Relaxed structures: Zn0.0625Cd0.9375Se/Hg0.3125Mg0.6875Se on Zn0.375Cd0.625Se(001)

Each layer is strained to the substrate's lattice, and an alloy is one quasirandom cell.

Bulk Hg0.3125Mg0.6875Se, strained in its (001) plane (5 Hg, 11 Mg and 16 Se atoms), relaxed in r2SCAN+rVV10:
32
Lattice="8.4004 0 0 0 8.4004 0 0 0 12.1791" pbc="T T T"
Hg 4.189 8.369 0.729
Hg 0.011 4.208 0.803
Mg 4.172 4.214 0.756
Hg 0.019 8.375 0.758
Se 6.22 4.279 2.302
Se 2.172 4.212 2.36
Se 6.299 8.346 2.353
Se 2.109 8.391 2.399
Mg 2.095 2.111 3.828
Hg 6.282 2.126 3.869
Mg 2.101 6.295 3.872
Mg 6.3 6.296 3.873
Se 4.209 6.3 5.346
Se 8.393 6.297 5.34
Se 0.068 2.104 5.404
Se 4.11 2.101 5.421
Mg 4.223 4.221 6.848
Mg 8.377 4.219 6.848
Mg 4.223 8.379 6.849
Mg 8.378 8.382 6.848
Se 2.101 4.296 8.279
Se 2.104 8.317 8.291
Se 6.3 4.199 8.357
Se 6.298 8.397 8.364
Hg 2.127 2.11 9.804
Mg 6.297 2.1 9.848
Mg 2.109 6.302 9.863
Mg 6.292 6.297 9.855
Se 4.197 6.216 11.337
Se 0.004 6.286 11.297
Se 8.364 2.103 11.357
Se 4.264 2.16 11.406

A superlattice of the two layers (22 Cd, 9 Hg, 15 Mg, 48 Se and 2 Zn atoms), relaxed in r2SCAN:
96
Lattice="8.4004 0 0 0 8.4004 0 0 0 37.1622" pbc="T T T"
Cd 0.006 4.219 0.768
Cd 4.187 4.221 0.784
Zn 0.005 8.396 0.774
Cd 4.189 8.384 0.787
Se 6.411 -0.001 2.227
Se 6.299 4.204 2.343
Se 1.98 8.391 2.252
Se 2.094 4.211 2.371
Cd 2.081 2.067 3.891
Cd 6.316 2.068 3.881
Cd 2.079 6.335 3.913
Cd 6.316 6.335 3.887
Se 4.202 2.092 5.468
Se 8.396 2.098 5.498
Se 4.205 6.309 5.477
Se 8.39 6.302 5.509
Cd 4.202 0.003 7.075
Cd 8.398 0.003 7.086
Cd 4.202 4.198 7.081
Cd 8.399 4.197 7.09
Se 6.3 -0.001 8.666
Se 2.093 4.199 8.69
Se 6.307 4.198 8.693
Se 2.1 8.399 8.663
Cd 2.067 2.082 10.272
Cd 6.335 2.082 10.273
Cd 2.068 6.316 10.273
Cd 6.334 6.315 10.273
Se 4.202 2.096 11.808
Se 4.202 6.299 11.812
Se 0 1.983 11.923
Se 0 6.414 11.926
Zn -0.001 0 13.394
Cd 4.205 -0.001 13.396
Cd -0.001 4.197 13.374
Cd 4.206 4.196 13.384
Se 1.994 0.005 14.851
Se 6.411 0.001 14.862
Se 2.102 4.192 14.953
Se 6.303 4.193 14.964
Cd 2.096 2.068 16.506
Cd 6.308 2.066 16.517
Cd 2.097 6.33 16.483
Cd 6.311 6.328 16.503
Se 0.008 2.094 18.106
Se 4.197 2.137 18.106
Se 4.194 6.238 18.085
Se 0.014 6.299 18.084
Mg 4.18 4.193 19.639
Hg 0.022 4.2 19.729
Hg 0.027 8.387 19.712
Hg 4.183 8.378 19.663
Se 6.213 4.27 21.2
Se 2.198 4.206 21.269
Se 6.293 8.353 21.282
Se 2.116 -0.001 21.351
Mg 2.1 2.125 22.757
Hg 6.279 2.132 22.797
Mg 2.111 6.282 22.778
Mg 6.299 6.285 22.771
Se 8.396 6.296 24.238
Se 0.072 2.111 24.323
Se 4.107 2.108 24.345
Se 4.215 6.3 24.25
Mg 8.386 8.381 25.749
Mg 4.218 4.23 25.754
Mg 8.383 4.227 25.754
Mg 4.217 8.379 25.751
Se 6.298 4.203 27.244
Se 2.102 4.309 27.177
Se 2.106 8.317 27.193
Se 6.296 8.394 27.252
Hg 2.129 2.12 28.694
Mg 6.283 2.102 28.718
Mg 6.28 6.294 28.736
Mg 2.119 6.305 28.765
Se 8.349 2.111 30.223
Se 4.201 6.199 30.235
Se 8.398 6.287 30.16
Se 4.268 2.174 30.297
Hg 0 4.215 31.848
Hg 0.011 8.378 31.793
Hg 4.193 8.369 31.78
Mg 4.179 4.209 31.853
Se 2.147 4.21 33.428
Se 6.237 4.286 33.389
Se 6.304 8.329 33.398
Se 2.099 8.392 33.431
Mg 2.057 2.095 34.868
Hg 6.312 2.104 34.917
Mg 2.073 6.309 34.908
Mg 6.329 6.31 34.949
Se 4.191 6.301 36.333
Se 4.101 2.104 36.392
Se 0.01 6.417 36.442
Se 0.066 1.994 36.488
